Relaxed structures: Im-3m Na(100) on I4/mmm WSi2(001)

5 cells of Na(100) on 9 of WSi2(001), with [012] along [100]; the film is strained by +2.7% and +2.7% in the plane and −3.1% along its normal. The learned potential PET-MAD placed the film on the substrate, for up to three pairs of terminations. DFT then relaxed up to 6 Å on each side of the interface, with the rest of the substrate held and the rest of the film rigid, and the same atoms of each slab alone.

The interface (Na30Si54W27), relaxed in r2SCAN+rVV10:
111
Lattice="9.6108 0 0 0 9.6108 0 0 0 35.84" pbc="T T F"
Si 1.607 1.6 7.022
Si 4.811 1.6 7.022
Si 8.015 1.6 7.022
Si 1.607 4.804 7.022
Si 4.811 4.804 7.022
Si 8.015 4.804 7.022
Si 1.607 8.007 7.022
Si 4.811 8.007 7.022
Si 8.015 8.007 7.022
W 0.003 -0.001 8.299
W 3.206 -0.001 8.299
W 6.41 -0.001 8.299
W 0.003 3.203 8.299
W 3.206 3.203 8.299
W 6.41 3.203 8.299
W 0.003 6.407 8.299
W 3.206 6.407 8.299
W 6.41 6.407 8.299
Si 1.605 1.6 9.55
Si 4.809 1.6 9.55
Si 8.012 1.6 9.55
Si 1.605 4.804 9.55
Si 4.809 4.804 9.55
Si 8.012 4.804 9.55
Si 1.605 8.007 9.55
Si 4.809 8.007 9.55
Si 8.012 8.007 9.55
Si 0.001 -0.001 10.854
Si 3.205 -0.001 10.854
Si 6.409 -0.001 10.854
Si 0.001 3.203 10.854
Si 3.205 3.203 10.854
Si 6.409 3.203 10.854
Si 0.001 6.406 10.854
Si 3.205 6.406 10.854
Si 6.409 6.406 10.854
W 1.602 1.602 12.145
W 4.805 1.602 12.145
W 8.009 1.602 12.145
W 1.602 4.805 12.145
W 4.805 4.805 12.145
W 8.009 4.805 12.145
W 1.602 8.009 12.145
W 4.805 8.009 12.145
W 8.009 8.009 12.145
Si 3.204 0.001 13.448
Si 6.407 0 13.446
Si 0 3.204 13.447
Si 3.203 3.203 13.448
Si 6.407 3.204 13.446
Si 0 6.408 13.448
Si 3.203 6.407 13.448
Si 6.407 6.407 13.447
Si -0.001 9.61 13.448
Si 1.599 1.597 14.761
Si 4.808 1.605 14.763
Si 8.008 1.601 14.761
Si 1.601 4.805 14.761
Si 4.801 4.801 14.761
Si 8.012 4.807 14.761
Si 1.604 8.012 14.761
Si 4.806 8.007 14.761
Si 8.005 8.006 14.764
W 3.21 0.002 16.015
W 6.406 0.001 16.013
W 3.202 3.2 16.016
W 6.411 3.207 16.014
W 9.607 3.2 16.011
W -0.001 6.409 16.015
W 3.205 6.407 16.009
W 6.403 6.402 16.015
W 9.603 9.609 16.015
Si 1.598 1.588 17.319
Si 4.825 1.621 17.332
Si 7.993 1.601 17.327
Si 1.597 4.8 17.317
Si 4.804 4.787 17.326
Si 8.013 4.816 17.329
Si 1.605 8.024 17.314
Si 4.824 8.011 17.324
Si 7.984 7.995 17.331
Na 3.205 6.412 19.317
Na 3.248 0.027 19.408
Na 6.404 0.008 19.431
Na 0.002 3.184 19.358
Na 9.607 6.396 19.44
Na 9.57 9.587 19.408
Na 3.196 3.212 19.46
Na 6.431 3.233 19.453
Na 6.388 6.39 19.463
Na 1.929 7.949 22.191
Na 1.284 1.507 22.34
Na 8.956 4.428 22.648
Na 3.965 5.282 22.575
Na 5.378 1.846 22.687
Na 7.442 7.968 22.694
Na 8.297 1.12 24.826
Na 2.53 3.042 24.826
Na 6.374 4.964 24.826
Na 0.608 6.886 24.826
Na 4.452 8.809 24.826
Na 1.557 0.144 26.843
Na 5.401 2.066 26.843
Na 9.246 3.989 26.843
Na 3.479 5.911 26.843
Na 7.324 7.833 26.843
Na 8.285 1.109 28.867
Na 2.518 3.031 28.867
Na 6.363 4.954 28.867
Na 0.596 6.876 28.867
Na 4.441 8.798 28.867

The strained slab of Im-3m Na(100) alone (Na30), relaxed in r2SCAN+rVV10:
30
Lattice="9.6108 0 0 0 9.6108 0 0 0 24" pbc="T T F"
Na 7.328 7.859 6.949
Na 1.574 0.168 6.959
Na 5.412 2.079 6.957
Na 9.266 4.005 6.952
Na 3.486 5.938 6.952
Na 8.295 1.133 9.004
Na 2.533 3.053 8.997
Na 6.377 4.972 8.991
Na 0.611 6.898 8.995
Na 4.453 8.817 9.016
Na 1.567 0.168 10.986
Na 5.416 2.096 10.986
Na 9.264 4.012 10.987
Na 3.491 5.926 10.991
Na 7.339 7.848 10.987
Na 8.303 1.129 13.01
Na 2.537 3.051 13.01
Na 6.381 4.973 13.01
Na 0.615 6.896 13.01
Na 4.459 8.818 13.01
Na 1.564 0.153 15.026
Na 5.408 2.075 15.026
Na 9.252 3.998 15.026
Na 3.486 5.92 15.026
Na 7.33 7.842 15.026
Na 8.291 1.118 17.05
Na 2.525 3.041 17.05
Na 6.369 4.963 17.05
Na 0.603 6.885 17.05
Na 4.447 8.807 17.05
